Relaxed structures from a DFT study of these cases:
- the reaction O-H* + Hf(NMe2)4 → O-Hf(NMe2)3* + HNMe2 (Hf(NMe2)4 = tetrakis(dimethylamido)hafnium) at a full inhibitor layer of acetic acid (bound by AcOH + OH* → C2H3O2* + H2O; 3.9 per nm²), less one molecule per cell, on amorphous Ta2O5 with 4.7 OH per nm²
- tetrakis(dimethylamido)hafnium adsorbed on a full inhibitor layer of acetic acid (bound by AcOH + OH* → C2H3O2* + H2O; 3.9 per nm²), less one molecule per cell, on amorphous Ta2O5 with 4.7 OH per nm²
- the reaction [C2H3O2]H* + Hf(NMe2)4 → [C2H3O2]Hf(NMe2)3* + HNMe2 (Hf(NMe2)4 = tetrakis(dimethylamido)hafnium) at a full inhibitor layer of acetic acid (bound by AcOH + OH* → C2H3O2* + H2O; 3.9 per nm²) on amorphous Ta2O5 with 4.7 OH per nm²
- the reaction [C2H3O2]H* + Hf(NMe2)4 → [C2H3O2]Hf(NMe2)3* + HNMe2 (Hf(NMe2)4 = tetrakis(dimethylamido)hafnium) at a full inhibitor layer of acetic acid (bound by AcOH + OH* → C2H3O2* + H2O; 3.9 per nm²), less one molecule per cell, on amorphous Ta2O5 with 4.7 OH per nm²
- tetrakis(dimethylamido)hafnium adsorbed on a full inhibitor layer of acetic acid (bound by AcOH + OH* → C2H3O2* + H2O; 3.9 per nm²) on amorphous Ta2O5 with 4.7 OH per nm²

They can include metastable forms and reference structures, such as a clean host or a free molecule. Learned potentials proposed many of the starting structures, and made any amorphous part.

A slab (C18H46HfN4O71Ta24), relaxed in r2SCAN+rVV10 with the first 49 atoms held:
164
Lattice="11.1278 0 0 -0.443 11.4116 0 0 0 30" pbc="T T F"
H 3.724 9.519 6
H 2.882 7.387 6.176
O 2.842 9.295 6.318
O 2.924 6.495 6.567
H 0.595 9.244 6.573
H 1.854 0.684 7.546
O 0.745 9.534 7.479
H 6.773 5.905 7.679
O 9.882 7.999 7.74
O 7.698 6.181 7.752
O 4.599 10.291 7.785
O 2.536 0.328 8.125
O 4.84 5.154 8.054
Ta 2.679 9.712 8.248
Ta 3.183 6.081 8.387
O 7.596 0.341 8.471
O 9.711 10.951 8.577
H 5.228 4.593 8.747
O 1.61 5.16 8.701
O 10.525 2.332 8.774
O 10.202 5.142 8.752
Ta 9.133 6.652 8.841
O 3.209 7.957 8.753
Ta 5.841 0.005 9.033
O 1.934 2.64 8.963
Ta 10.502 9.309 9.037
O 4.866 1.625 9.154
Ta 9.224 1.087 9.33
Ta 0.371 3.85 9.551
O 7.918 2.576 9.663
O 1.227 9.525 9.707
Ta 3.028 1.444 9.814
O 8.508 8.423 9.819
O 3.427 10.754 9.916
O -0.254 7.551 10.129
O 3.652 5.793 10.381
O 8.093 5.995 10.474
O 5.946 4.169 10.618
O 5.814 10.594 10.649
Ta 7.89 4.029 10.814
O 9.86 3.814 10.904
O 9.649 0.663 11.041
O 5.704 8.032 10.97
O 10.435 9.963 11.014
O 1.763 1.004 11.234
O 3.557 2.826 11.165
O 1.224 3.877 11.188
Ta 7.494 7.897 11.373
O 2.809 8.551 11.393
Ta 4.334 4.614 11.556
Ta 0.833 8.457 11.57
Ta 4.325 9.624 11.625
Ta 0.272 0.022 12.187
O 7.664 9.489 12.387
O -0.067 2.034 12.531
O 7.999 3.554 12.58
O 1.18 6.881 12.594
O 3.692 11.112 12.628
Ta 1.959 2.717 12.716
O 1.026 9.983 12.689
O 2.905 4.646 12.944
O 5.385 5.47 12.912
O 9.979 5.468 12.95
Ta 10.051 3.589 12.971
O 7.665 6.865 13.05
O 10.015 8.284 12.997
O 4.939 8.942 13.338
O 1.658 0.9 13.665
O 3.594 2.331 13.683
O 0.774 3.914 13.813
O 9.957 11.052 13.766
Ta 8.674 9.726 13.956
Ta 1.809 5.827 14.117
Ta 3.47 0.489 14.312
Ta 6.551 5.843 14.342
Ta 9.693 6.837 14.251
O 3.06 7.146 14.514
O 9.331 3.066 14.667
O 2.999 10.001 14.947
O 7.528 10.906 14.886
O 5.285 0.752 15.095
O 0.187 6.5 15.059
Ta 4.221 8.609 15.054
O 6.402 4.093 15.161
O 8.379 5.625 15.178
O 8.785 8.342 15.21
O 5.704 7.066 15.372
H 0.162 0.909 15.709
O 2.339 4.922 15.778
Ta 8.025 3.52 15.951
Ta 6.631 0.025 16.122
O 2.784 0.953 16.13
O 5.459 9.682 16.099
H 0.594 2.507 16.276
H 0.36 9.626 16.314
O 7.521 1.838 16.461
C 0.5 1.463 16.587
H 3.809 3.205 16.949
C 1.837 0.958 17.019
O 3.632 7.955 17.022
C 2.485 4.894 17.101
H 0.946 8.172 17.135
O 9.599 4.021 17.283
H 5.869 7.554 17.286
C 0.82 9.258 17.255
H 1.811 9.704 17.321
H 10.912 1.378 17.402
H 4.586 4.721 17.354
C 3.693 4.115 17.54
H 9.307 9.123 17.457
O 7.57 4.589 17.763
O 7.441 10.743 17.815
O 1.722 5.454 17.857
O 5.899 0.162 18.109
C 8.806 4.611 18.094
C 4.207 7.836 18.115
O 2.079 0.585 18.17
O 5.498 7.613 18.196
H 10.09 7.759 18.256
C 9.897 8.843 18.336
N 0.014 9.578 18.412
H 3.633 3.887 18.602
C 6.478 10.965 18.602
H 9.187 1.943 19.089
H 0.324 3.197 19.113
H 10.342 5.515 19.228
H 9.281 9.023 19.218
C 9.29 5.253 19.332
H 2.528 7.415 19.29
C 3.47 7.957 19.386
H 3.213 9.02 19.542
H 8.677 6.118 19.575
H 3.648 1.233 19.732
Hf 0.485 10.981 19.874
H 9.112 0.46 20.049
N 10.996 1.329 20.024
C 9.564 1.45 20.004
C 0.527 2.617 20.027
C 6.486 10.505 20.014
H 1.611 2.502 20.101
H 9.194 4.523 20.142
H 4.055 7.596 20.227
H 5.571 9.946 20.212
H 7.366 9.896 20.21
C 3.716 0.733 20.698
H -0.027 8.067 20.671
H 6.482 11.369 20.681
H 4.763 0.433 20.833
N 2.384 11 20.759
H 9.186 2.031 20.865
H 0.207 3.232 20.884
N 10.561 9.98 21.348
H 3.502 1.469 21.493
H 9.559 8.121 21.548
C 10.579 8.543 21.505
H 2.028 9.34 22.006
H 3.708 9.906 21.997
C 2.654 10.233 21.959
H 10.318 0.266 22.371
H -0.049 8.239 22.44
H 8.833 10.248 22.549
C 9.88 10.592 22.469
H 2.475 10.81 22.881
H 10.363 10.34 23.426

A slab (C18H46HfN4O71Ta24), relaxed in r2SCAN+rVV10 with the first 49 atoms held:
164
Lattice="11.1278 0 0 -0.443 11.4116 0 0 0 30" pbc="T T F"
H 3.724 9.519 6
H 2.882 7.387 6.176
O 2.842 9.295 6.318
O 2.924 6.495 6.567
H 0.595 9.244 6.573
H 1.854 0.684 7.546
O 0.745 9.534 7.479
H 6.773 5.905 7.679
O 9.882 7.999 7.74
O 7.698 6.181 7.752
O 4.599 10.291 7.785
O 2.536 0.328 8.125
O 4.84 5.154 8.054
Ta 2.679 9.712 8.248
Ta 3.183 6.081 8.387
O 7.596 0.341 8.471
O 9.711 10.951 8.577
H 5.228 4.593 8.747
O 1.61 5.16 8.701
O 10.525 2.332 8.774
O 10.202 5.142 8.752
Ta 9.133 6.652 8.841
O 3.209 7.957 8.753
Ta 5.841 0.005 9.033
O 1.934 2.64 8.963
Ta 10.502 9.309 9.037
O 4.866 1.625 9.154
Ta 9.224 1.087 9.33
Ta 0.371 3.85 9.551
O 7.918 2.576 9.663
O 1.227 9.525 9.707
Ta 3.028 1.444 9.814
O 8.508 8.423 9.819
O 3.427 10.754 9.916
O -0.254 7.551 10.129
O 3.652 5.793 10.381
O 8.093 5.995 10.474
O 5.946 4.169 10.618
O 5.814 10.594 10.649
Ta 7.89 4.029 10.814
O 9.86 3.814 10.904
O 9.649 0.663 11.041
O 5.704 8.032 10.97
O 10.435 9.963 11.014
O 1.763 1.004 11.234
O 3.557 2.826 11.165
O 1.224 3.877 11.188
Ta 7.494 7.897 11.373
O 2.809 8.551 11.393
Ta 4.336 4.617 11.555
Ta 0.834 8.459 11.569
Ta 4.325 9.622 11.637
Ta 0.273 0.027 12.182
O 7.677 9.499 12.352
O -0.062 2.035 12.53
O 8.004 3.558 12.579
O 1.188 6.884 12.596
O 3.683 11.105 12.645
Ta 1.965 2.713 12.72
O 1.027 9.985 12.686
O 2.913 4.646 12.947
O 5.388 5.49 12.894
Ta 10.064 3.601 12.961
O 9.976 5.482 12.957
O 10.016 8.284 12.995
O 7.668 6.889 13.063
O 4.924 8.94 13.354
O 1.651 0.898 13.671
O 3.584 2.324 13.706
O 0.78 3.922 13.807
O 9.967 11.049 13.768
Ta 8.68 9.727 13.928
Ta 1.803 5.822 14.117
Ta 3.452 0.474 14.331
Ta 6.538 5.861 14.338
Ta 9.689 6.847 14.263
O 3.04 7.152 14.553
O 9.358 3.09 14.655
O 7.488 10.938 14.759
O 2.997 9.988 14.963
O 5.26 0.752 15.12
O 6.398 4.104 15.137
O 0.185 6.507 15.062
Ta 4.213 8.593 15.079
O 8.37 5.643 15.189
O 8.798 8.376 15.215
O 5.66 7.062 15.351
H 0.049 0.644 15.749
O 2.336 4.908 15.768
Ta 8.03 3.545 15.918
Ta 6.673 0.047 16.066
O 5.507 9.684 16.108
O 2.742 0.852 16.168
H 0.553 2.237 16.263
O 7.55 1.844 16.38
C 0.431 1.207 16.604
C 1.759 0.645 16.999
H 3.982 3.401 17.022
C 2.538 4.985 17.082
O 3.625 8.053 17.095
O 9.615 4.026 17.248
H 4.658 5.011 17.173
H -0.128 8.36 17.326
H 10.862 1.159 17.439
H 5.783 8.721 17.439
H 10.255 9.977 17.371
C 3.839 4.368 17.509
O 7.711 10.762 17.59
O 7.569 4.497 17.768
O 1.744 5.504 17.834
C 10.386 9.048 17.931
H 9.382 8.6 18.018
O 1.95 0.029 18.053
O 6.233 0.21 18.12
C 8.812 4.567 18.081
C 4.208 8.059 18.199
O 5.478 8.35 18.315
H 0.69 3.184 18.547
C 6.914 11.115 18.503
H 3.878 4.267 18.591
H 2.163 2.359 19.089
H 9.03 6.327 19.161
N -0.131 9.3 19.212
C 9.275 5.269 19.286
H 2.769 6.964 19.272
H 0.588 7.315 19.306
C 1.17 2.69 19.405
H 10.347 5.154 19.411
C 3.492 7.759 19.45
H 3.909 0.396 19.455
H 9.586 2.405 19.58
H 2.934 8.668 19.732
N 0.39 1.592 19.933
C 0.092 8.067 19.935
C 7.225 10.926 19.937
H 8.302 10.855 20.08
Hf 0.568 11.012 20.126
H 1.322 3.477 20.164
H 8.727 4.91 20.158
H 4.189 7.513 20.247
H 4.426 10.545 20.218
H 10.281 7.618 20.296
H 6.771 9.982 20.252
C 10.246 2.08 20.408
C 3.651 11.308 20.405
H 7.23 0.31 20.537
H 0.712 8.235 20.824
N 2.448 10.712 20.94
H 9.718 1.307 20.967
H 4.537 0.629 21.101
H 10.366 2.952 21.074
H 9.314 9.147 21.423
N 10.62 10.721 21.859
H 3.495 9.271 22.087
C 2.727 10.056 22.199
C 9.601 9.784 22.258
H 1.826 9.593 22.604
H 8.694 10.299 22.619
H 1.011 0.933 22.66
C 0.241 0.214 22.953
H 3.112 10.763 22.951
H 9.936 9.133 23.084
H 10.482 0.787 23.27
H 0.164 11.083 23.838

A slab (C18H46HfN4O71Ta24), relaxed in r2SCAN+rVV10 with the first 49 atoms held:
164
Lattice="11.1278 0 0 -0.443 11.4116 0 0 0 30" pbc="T T F"
H 3.724 9.519 6
H 2.882 7.387 6.176
O 2.842 9.295 6.318
O 2.924 6.495 6.567
H 0.595 9.244 6.573
H 1.854 0.684 7.546
O 0.745 9.534 7.479
H 6.773 5.905 7.679
O 9.882 7.999 7.74
O 7.698 6.181 7.752
O 4.599 10.291 7.785
O 2.536 0.328 8.125
O 4.84 5.154 8.054
Ta 2.679 9.712 8.248
Ta 3.183 6.081 8.387
O 7.596 0.341 8.471
O 9.711 10.951 8.577
H 5.228 4.593 8.747
O 1.61 5.16 8.701
O 10.525 2.332 8.774
O 10.202 5.142 8.752
Ta 9.133 6.652 8.841
O 3.209 7.957 8.753
Ta 5.841 0.005 9.033
O 1.934 2.64 8.963
Ta 10.502 9.309 9.037
O 4.866 1.625 9.154
Ta 9.224 1.087 9.33
Ta 0.371 3.85 9.551
O 7.918 2.576 9.663
O 1.227 9.525 9.707
Ta 3.028 1.444 9.814
O 8.508 8.423 9.819
O 3.427 10.754 9.916
O -0.254 7.551 10.129
O 3.652 5.793 10.381
O 8.093 5.995 10.474
O 5.946 4.169 10.618
O 5.814 10.594 10.649
Ta 7.89 4.029 10.814
O 9.86 3.814 10.904
O 9.649 0.663 11.041
O 5.704 8.032 10.97
O 10.435 9.963 11.014
O 1.763 1.004 11.234
O 3.557 2.826 11.165
O 1.224 3.877 11.188
Ta 7.494 7.897 11.373
O 2.809 8.551 11.393
Ta 4.336 4.615 11.555
Ta 0.831 8.46 11.567
Ta 4.325 9.623 11.632
Ta 0.274 0.024 12.187
O 7.67 9.498 12.361
O -0.066 2.034 12.533
O 7.999 3.551 12.579
O 1.18 6.877 12.583
O 3.696 11.112 12.644
Ta 1.96 2.716 12.717
O 1.026 9.984 12.689
O 2.907 4.646 12.942
O 5.385 5.474 12.913
O 9.969 5.473 12.946
Ta 10.055 3.594 12.969
O 10.016 8.285 12.988
O 7.661 6.874 13.053
O 4.936 8.944 13.351
O 1.659 0.9 13.664
O 3.595 2.332 13.691
O 0.774 3.92 13.806
O 9.958 11.056 13.769
Ta 8.666 9.736 13.937
Ta 1.811 5.834 14.106
Ta 9.69 6.843 14.246
Ta 3.47 0.493 14.325
Ta 6.545 5.851 14.347
O 3.055 7.157 14.51
O 9.338 3.086 14.666
O 7.479 10.918 14.808
O 0.185 6.496 15.047
O 2.993 10.003 14.963
Ta 4.217 8.616 15.07
O 5.258 0.755 15.161
O 6.398 4.105 15.166
O 8.373 5.638 15.182
O 8.77 8.356 15.191
O 5.693 7.069 15.383
H 0.077 0.96 15.652
O 2.354 4.913 15.757
Ta 8.028 3.534 15.95
Ta 6.656 0.018 16.121
O 2.729 0.939 16.137
O 5.453 9.685 16.129
H 0.593 2.513 16.274
H 0.194 9.353 16.26
O 7.532 1.844 16.432
C 0.438 1.467 16.55
H 3.796 3.149 16.929
C 1.733 0.857 16.968
O 3.591 7.944 17.026
C 2.441 4.805 17.076
H 0.823 7.941 17.125
C 0.644 9.021 17.218
O 9.603 4.018 17.287
H 4.548 4.673 17.345
H 5.818 7.468 17.271
H 1.612 9.512 17.297
H 10.837 1.388 17.354
C 3.663 4.054 17.525
H 9.102 8.707 17.458
O 7.697 10.69 17.628
O 7.571 4.562 17.781
O 1.615 5.28 17.828
O 1.891 0.306 18.061
C 8.805 4.564 18.124
C 4.143 7.669 18.103
O 6.206 0.1 18.169
O 5.434 7.439 18.178
H 10.058 7.415 18.191
C 9.754 8.469 18.303
N -0.204 9.319 18.355
C 6.827 10.867 18.523
H 3.597 3.815 18.584
H 9.288 2.097 19.1
H 0.599 3.016 19.12
H 3.395 11.307 19.075
H 2.651 6.734 19.209
H 9.161 8.559 19.214
H 10.344 5.33 19.35
C 9.277 5.124 19.404
C 3.372 7.545 19.355
H 2.785 8.458 19.524
H 8.706 6.015 19.66
Hf 0.305 10.747 19.778
H 6.431 9.325 19.865
C 6.945 10.291 19.885
N 11.003 1.209 19.991
C 9.616 1.578 20.018
C 0.728 2.38 20.012
H 8.988 0.699 20.136
H 1.783 2.094 20.061
H 4.204 10.138 20.126
H 7.99 10.118 20.145
C 3.475 10.965 20.101
H 9.101 4.372 20.179
H 4.02 7.338 20.202
N 2.198 10.547 20.629
H 6.443 10.921 20.617
H 4.364 0.368 20.699
H -0.27 7.929 20.719
H 9.39 2.25 20.867
H 0.52 3.014 20.891
N 10.313 9.879 21.29
C 10.328 8.449 21.52
H 9.308 8.029 21.583
H 3.085 9.216 22.023
C 2.385 10.069 21.988
H 10.127 0.216 22.262
H 1.442 9.753 22.431
C 9.677 10.548 22.406
H -0.304 8.199 22.472
H 8.632 10.219 22.541
H 2.817 10.851 22.632
H 10.194 10.33 23.354

A slab (C10H22O71Ta24), relaxed in r2SCAN+rVV10 with the first 49 atoms held:
127
Lattice="11.1278 0 0 -0.443 11.4116 0 0 0 27.5" pbc="T T F"
H 3.724 9.519 6
H 2.882 7.387 6.176
O 2.842 9.295 6.318
O 2.924 6.495 6.567
H 0.595 9.244 6.573
H 1.854 0.684 7.546
O 0.745 9.534 7.479
H 6.773 5.905 7.679
O 9.882 7.999 7.74
O 7.698 6.181 7.752
O 4.599 10.291 7.785
O 2.536 0.328 8.125
O 4.84 5.154 8.054
Ta 2.679 9.712 8.248
Ta 3.183 6.081 8.387
O 7.596 0.341 8.471
O 9.711 10.951 8.577
H 5.228 4.593 8.747
O 1.61 5.16 8.701
O 10.525 2.332 8.774
O 10.202 5.142 8.752
Ta 9.133 6.652 8.841
O 3.209 7.957 8.753
Ta 5.841 0.005 9.033
O 1.934 2.64 8.963
Ta 10.502 9.309 9.037
O 4.866 1.625 9.154
Ta 9.224 1.087 9.33
Ta 0.371 3.85 9.551
O 7.918 2.576 9.663
O 1.227 9.525 9.707
Ta 3.028 1.444 9.814
O 8.508 8.423 9.819
O 3.427 10.754 9.916
O -0.254 7.551 10.129
O 3.652 5.793 10.381
O 8.093 5.995 10.474
O 5.946 4.169 10.618
O 5.814 10.594 10.649
Ta 7.89 4.029 10.814
O 9.86 3.814 10.904
O 9.649 0.663 11.041
O 5.704 8.032 10.97
O 10.435 9.963 11.014
O 1.763 1.004 11.234
O 3.557 2.826 11.165
O 1.224 3.877 11.188
Ta 7.494 7.897 11.373
O 2.809 8.551 11.393
Ta 4.336 4.612 11.554
Ta 0.839 8.46 11.563
Ta 4.321 9.637 11.632
Ta 0.266 0.023 12.19
O 7.662 9.486 12.398
O -0.065 2.034 12.522
O 8 3.561 12.578
O 1.166 6.873 12.58
O 3.661 11.111 12.603
Ta 1.958 2.713 12.716
O 1.01 9.977 12.698
O 2.904 4.644 12.932
O 5.396 5.445 12.922
O 9.981 5.472 12.949
Ta 10.061 3.593 12.958
O 10 8.28 13
O 7.662 6.877 13.067
O 4.959 8.989 13.356
O 1.638 0.893 13.666
O 3.571 2.333 13.707
O 0.775 3.92 13.809
O 9.926 11.057 13.762
Ta 8.682 9.702 13.966
Ta 1.816 5.832 14.098
Ta 3.443 0.474 14.317
Ta 9.706 6.83 14.262
Ta 6.548 5.852 14.352
O 3.079 7.16 14.427
O 9.335 3.039 14.635
O 2.978 9.975 14.894
O 5.333 0.715 14.959
Ta 4.208 8.595 15.048
O 7.52 10.816 14.971
O 0.206 6.503 15.065
O 6.422 4.099 15.188
O 8.391 5.623 15.188
O 5.667 7.082 15.335
O 8.855 8.343 15.251
O 2.406 4.957 15.742
Ta 8.056 3.507 15.932
Ta 6.585 0.05 16.104
O 2.821 0.844 16.13
H 0.227 1.004 16.121
O 5.373 9.703 16.236
O 7.562 1.812 16.414
H 4.081 3.222 16.431
O 3.336 7.988 16.942
C 2.556 4.624 17.015
C 2.014 0.329 17.063
C 0.684 1.026 17.114
O 9.754 3.969 17.154
C 3.81 3.842 17.282
H 0.829 2.08 17.362
H 4.625 4.556 17.442
H 5.089 9.177 17.745
H 0.03 0.556 17.845
O 5.45 0.695 17.844
O 7.763 4.512 17.802
O 1.905 10.823 17.776
O 1.761 4.949 17.874
C 9.03 4.594 17.992
C 3.499 8.286 18.139
O 6.878 11.04 18.137
H 3.697 3.237 18.18
C 6.311 0.215 18.648
O 4.568 8.9 18.561
H 9.582 6.456 18.734
H 2.056 6.967 18.924
H 1.688 8.698 19.04
C 9.62 5.415 19.07
C 2.476 7.947 19.15
H 10.66 5.139 19.222
H 9.024 5.339 19.977
C 6.133 0.343 20.116
H 2.884 7.997 20.156
H 5.131 0.003 20.379
H 6.2 1.4 20.383
H 6.445 11.187 20.652

A slab (C10H22O71Ta24), relaxed in r2SCAN+rVV10 with the first 49 atoms held:
127
Lattice="11.1278 0 0 -0.443 11.4116 0 0 0 27.5" pbc="T T F"
H 3.724 9.519 6
H 2.882 7.387 6.176
O 2.842 9.295 6.318
O 2.924 6.495 6.567
H 0.595 9.244 6.573
H 1.854 0.684 7.546
O 0.745 9.534 7.479
H 6.773 5.905 7.679
O 9.882 7.999 7.74
O 7.698 6.181 7.752
O 4.599 10.291 7.785
O 2.536 0.328 8.125
O 4.84 5.154 8.054
Ta 2.679 9.712 8.248
Ta 3.183 6.081 8.387
O 7.596 0.341 8.471
O 9.711 10.951 8.577
H 5.228 4.593 8.747
O 1.61 5.16 8.701
O 10.525 2.332 8.774
O 10.202 5.142 8.752
Ta 9.133 6.652 8.841
O 3.209 7.957 8.753
Ta 5.841 0.005 9.033
O 1.934 2.64 8.963
Ta 10.502 9.309 9.037
O 4.866 1.625 9.154
Ta 9.224 1.087 9.33
Ta 0.371 3.85 9.551
O 7.918 2.576 9.663
O 1.227 9.525 9.707
Ta 3.028 1.444 9.814
O 8.508 8.423 9.819
O 3.427 10.754 9.916
O -0.254 7.551 10.129
O 3.652 5.793 10.381
O 8.093 5.995 10.474
O 5.946 4.169 10.618
O 5.814 10.594 10.649
Ta 7.89 4.029 10.814
O 9.86 3.814 10.904
O 9.649 0.663 11.041
O 5.704 8.032 10.97
O 10.435 9.963 11.014
O 1.763 1.004 11.234
O 3.557 2.826 11.165
O 1.224 3.877 11.188
Ta 7.494 7.897 11.373
O 2.809 8.551 11.393
Ta 4.336 4.613 11.555
Ta 0.838 8.459 11.565
Ta 4.32 9.638 11.632
Ta 0.268 0.023 12.188
O 7.666 9.487 12.393
O -0.066 2.034 12.52
O 7.998 3.563 12.58
O 1.175 6.875 12.589
O 3.68 11.107 12.624
Ta 1.957 2.712 12.715
O 1.016 9.979 12.693
O 2.903 4.643 12.933
O 5.391 5.452 12.927
O 9.984 5.468 12.947
Ta 10.056 3.589 12.961
O 10.008 8.277 12.995
O 7.658 6.877 13.068
O 4.956 8.95 13.347
O 1.646 0.898 13.662
O 3.578 2.335 13.707
O 0.772 3.914 13.81
O 9.941 11.054 13.764
Ta 8.683 9.708 13.962
Ta 1.81 5.824 14.103
Ta 3.45 0.493 14.338
Ta 9.705 6.83 14.255
Ta 6.554 5.839 14.354
O 3.08 7.131 14.466
O 9.327 3.023 14.637
O 2.958 9.971 14.894
O 7.527 10.847 14.935
O 5.312 0.731 15.037
Ta 4.192 8.614 15.039
O 0.199 6.496 15.068
O 6.426 4.086 15.172
O 8.392 5.619 15.175
O 8.844 8.344 15.24
O 5.683 7.042 15.402
O 2.385 4.914 15.747
Ta 8.05 3.482 15.937
H 0.195 0.814 15.966
O 2.792 0.839 16.133
Ta 6.154 11.405 16.117
O 5.4 9.673 16.157
O 7.532 1.813 16.444
H 4.163 3.308 16.35
C 0.585 0.932 16.981
C 2.639 4.69 17.024
O 3.46 7.985 16.972
C 1.961 0.336 17.063
H 0.643 2.009 17.164
O 9.734 3.946 17.176
H 5.604 7.198 17.19
C 3.809 3.773 17.267
H 11.048 0.465 17.703
H 4.62 4.36 17.708
O 7.753 4.585 17.76
O 1.992 5.194 17.922
O 1.88 10.927 17.869
O 5.763 0.373 18.045
H 3.53 3.01 17.994
C 9.016 4.635 17.969
C 4.007 7.706 18.046
O 7.279 10.839 17.965
O 5.242 7.276 18.111
C 6.308 11.251 18.662
H 10.676 5.612 18.829
C 9.62 5.457 19.041
H 9.081 6.398 19.13
H 2.544 7.013 19.339
C 3.273 7.828 19.324
H 2.728 8.772 19.317
H 9.517 4.922 19.988
C 6.27 11.09 20.139
H 3.94 7.742 20.177
H 5.732 10.163 20.358
H 7.276 11.007 20.542
H 6.162 0.497 20.597

A slab (C18H46HfN4O71Ta24), relaxed in r2SCAN+rVV10 with the first 49 atoms held:
164
Lattice="11.1278 0 0 -0.443 11.4116 0 0 0 30" pbc="T T F"
H 3.724 9.519 6
H 2.882 7.387 6.176
O 2.842 9.295 6.318
O 2.924 6.495 6.567
H 0.595 9.244 6.573
H 1.854 0.684 7.546
O 0.745 9.534 7.479
H 6.773 5.905 7.679
O 9.882 7.999 7.74
O 7.698 6.181 7.752
O 4.599 10.291 7.785
O 2.536 0.328 8.125
O 4.84 5.154 8.054
Ta 2.679 9.712 8.248
Ta 3.183 6.081 8.387
O 7.596 0.341 8.471
O 9.711 10.951 8.577
H 5.228 4.593 8.747
O 1.61 5.16 8.701
O 10.525 2.332 8.774
O 10.202 5.142 8.752
Ta 9.133 6.652 8.841
O 3.209 7.957 8.753
Ta 5.841 0.005 9.033
O 1.934 2.64 8.963
Ta 10.502 9.309 9.037
O 4.866 1.625 9.154
Ta 9.224 1.087 9.33
Ta 0.371 3.85 9.551
O 7.918 2.576 9.663
O 1.227 9.525 9.707
Ta 3.028 1.444 9.814
O 8.508 8.423 9.819
O 3.427 10.754 9.916
O -0.254 7.551 10.129
O 3.652 5.793 10.381
O 8.093 5.995 10.474
O 5.946 4.169 10.618
O 5.814 10.594 10.649
Ta 7.89 4.029 10.814
O 9.86 3.814 10.904
O 9.649 0.663 11.041
O 5.704 8.032 10.97
O 10.435 9.963 11.014
O 1.763 1.004 11.234
O 3.557 2.826 11.165
O 1.224 3.877 11.188
Ta 7.494 7.897 11.373
O 2.809 8.551 11.393
Ta 4.34 4.613 11.552
Ta 0.848 8.474 11.555
Ta 4.323 9.642 11.659
Ta 0.263 0.03 12.188
O 7.667 9.482 12.403
O -0.07 2.034 12.523
O 8.005 3.553 12.577
O 1.187 6.871 12.592
O 3.687 11.146 12.595
Ta 1.964 2.711 12.711
O 1.009 9.979 12.695
O 2.906 4.652 12.922
O 5.394 5.46 12.917
O 9.981 5.476 12.948
Ta 10.062 3.593 12.96
O 10.018 8.272 13.016
O 7.664 6.893 13.078
O 4.876 8.951 13.379
O 1.646 0.899 13.651
O 3.577 2.352 13.696
O 0.783 3.916 13.813
O 9.93 11.054 13.763
Ta 8.686 9.698 13.976
Ta 1.808 5.825 14.073
Ta 3.454 0.492 14.327
Ta 9.71 6.821 14.271
Ta 6.531 5.883 14.354
O 3.052 7.108 14.526
O 9.359 3.069 14.646
O 2.951 10.008 14.839
O 5.312 0.736 15.027
O 7.517 10.801 14.969
O 0.208 6.444 15.087
Ta 4.157 8.615 15.131
O 6.433 4.119 15.165
O 8.369 5.665 15.199
O 8.889 8.348 15.27
O 5.621 7.085 15.35
O 2.497 4.783 15.719
H 0.137 0.72 15.797
Ta 8.055 3.522 15.932
H 0.99 9.311 16.017
Ta 6.586 0.011 16.13
O 2.778 0.872 16.109
H 4.358 3.093 16.076
O 5.357 9.702 16.224
H 0.588 2.343 16.255
O 7.564 1.825 16.361
C 0.504 1.321 16.633
C 3.152 4.707 16.821
O 3.138 8.27 16.915
C 4.063 3.54 17.02
H 0.035 8.163 17.001
C 0.819 8.919 17.018
C 1.85 0.821 17.068
O 9.776 4.179 17.079
H 10.93 1.286 17.464
H 3.534 2.792 17.617
H 4.93 3.844 17.606
C 2.047 8.293 17.596
O 3.008 5.55 17.726
H 0.499 9.716 17.691
O 7.768 4.393 17.836
H 6.665 7.338 17.929
O 5.684 0.615 17.979
C 9.016 4.7 17.951
H 5.757 5.813 17.999
O 7.18 11.046 18.039
H 1.196 3.871 18.105
O 2.111 0.419 18.178
H 4.367 7.714 18.151
C 6.041 6.696 18.564
H 9.273 6.664 18.569
C 6.679 0.207 18.67
O 1.987 7.807 18.743
C 9.485 5.664 18.966
N 4.834 7.401 19.002
H 10.56 5.582 19.148
C 1.047 3.627 19.157
H 5.983 9.156 19.243
H -0.021 3.385 19.275
H 1.582 2.692 19.383
H 6.618 6.376 19.427
C 5.171 8.622 19.746
H 4.294 9.266 19.806
H 8.912 5.554 19.885
Hf 2.976 6.118 19.874
H 5.214 3.009 20.047
N 1.433 4.721 20.021
C 6.733 0.434 20.136
H 3.45 3.052 20.107
H 7.119 1.443 20.305
H 5.732 0.389 20.561
C 4.35 3.401 20.61
H 1.97 9.066 20.64
H 6.962 11.134 20.61
N 4.386 4.845 20.694
H 5.485 8.374 20.761
H 6.49 4.89 20.979
H -0.156 4.306 21.359
C 0.938 4.445 21.361
C 5.553 5.247 21.443
H 5.613 6.333 21.537
N 2.723 7.31 21.539
H 4.381 2.935 21.609
C 2.23 8.672 21.62
H 1.372 3.519 21.773
H 1.166 5.261 22.045
H 2.981 9.339 22.075
H 1.333 8.733 22.256
H 5.536 4.831 22.463
H 3.387 5.821 22.878
C 3.049 6.856 22.881
H 3.839 7.476 23.336
H 2.174 6.926 23.546
